Relaxed surfaces of Pb3SrO (P4/nmm)

Miller indices refer to the conventional cell with roughly a = 3.5 Å, c = 19.8 Å. A slab's termination, or an adsorbate's site, needn't be the most stable one. Unless it was free, the lattice is the bulk crystal's, which may come from another functional.

A (001) slab (2 O, 6 Pb and 2 Sr atoms), relaxed in r2SCAN with the first 4 atoms held:
10
Lattice="3.5525 0 0 0 3.5525 0 0 0 33.207" pbc="T T F"
Pb 2.664 2.664 12.611
Pb 0.888 0.888 15.036
Pb 2.664 2.664 17.556
Pb 0.888 0.888 19.946
Pb 2.664 2.664 7.796
Pb 0.888 0.888 10.039
Sr 2.664 2.664 22.851
O 0.888 0.888 22.982
O 2.664 2.664 25.345
Sr 0.888 0.888 25.453
